K2Mg3SnP4 (C222)

K2Mg3SnP4 was modelled from K2Mg3SiP4 (C222; itself a constructed crystal) by replacing Si by Sn.

How was it computed?
We optimised the atoms and lattice with plane-wave r2SCAN in VASP, keeping the symmetry. We then ran the hybrid HSE06 (VASP) on the result.

Computing times, on virtual CPUs of a shared Intel Xeon server
Method | k-points | One run
r2SCAN (VASP) | 5×5×4 | not given
SCAN (VASP) | 5×5×4 | not given
TASK (GPAW) | 5×5×4 | 3.6 min on 4 CPUs
Hartree-Fock (VASP) | 3×3×3 | not given
HSE06 (VASP) | 3×3×3 | not given
One run is the wall time to compute the 10-atom cell from scratch, at fixed geometry with those k-points, plus any analysis of its bands, orbitals and charges, which differs between methods.

The formation energy's elemental references include orthorhombic P. For the thermal conductivity, force constants were fitted to randomly displaced supercells, with k-meshes of their own, for the phonons' Boltzmann equation with three-phonon, four-phonon and isotope scattering. The crystal is perfect, ordered and at its 0 K volume, and conduction and scattering by electrons are left out. With r2SCAN or PBEsol, half of about 90 measured crystals came within a fifth and nine in ten within a factor of 2, not counting the softest and most anharmonic, for which no value is given. Heat that tunnels between modes is added, by Wigner's formula. Where no program gave Born charges under r2SCAN, PBEsol's were used, which in eleven tests changed a value by up to 4%. Where vibrations are sensitive to thermal motion, as here, PBEsol has typically come out a sixth too low. A learned potential lacks long-range dipole forces, and is typically 10 to 25% from DFT.

Where are the atoms?
The crystal is orthorhombic, C222 (No. 21), with a = 6.060 Å, b = 14.042 Å, c = 6.066 Å. Its sites are Mg 2a (0, 0, 0), 2b (0, 1/2, 0), 2c (0, 1/2, 1/2); Sn 2d (0, 0, 1/2); P 8l (0.245, 0.1027, 0.745); K 4k (1/4, 1/4, 0.265).

What is known of its stability?
At 0 K, r2SCAN finds no imaginary vibration at the zone centre.

What does the calculation predict?
Property | r2SCAN | HSE06
Band gap (eV) | 1.42 | 1.81
Formation energy (eV/atom) | −0.641 | n/a
Volume per atom (Å³) | 25.81 | n/a
Mean lattice thermal conductivity at 300 K (W/(m K)) | 1.49 | n/a

In r2SCAN the gap is indirect; the valence edge is mainly P p. Hartree-Fock typically makes a semiconductor's gap 5.9 eV too wide. Hartree-Fock in the program VASP disagrees on the band gap, giving 7.16 eV. The machine-learned potential PET-OMat-S disagrees on the mean lattice thermal conductivity at 300 K, giving 0.97 W/(m K).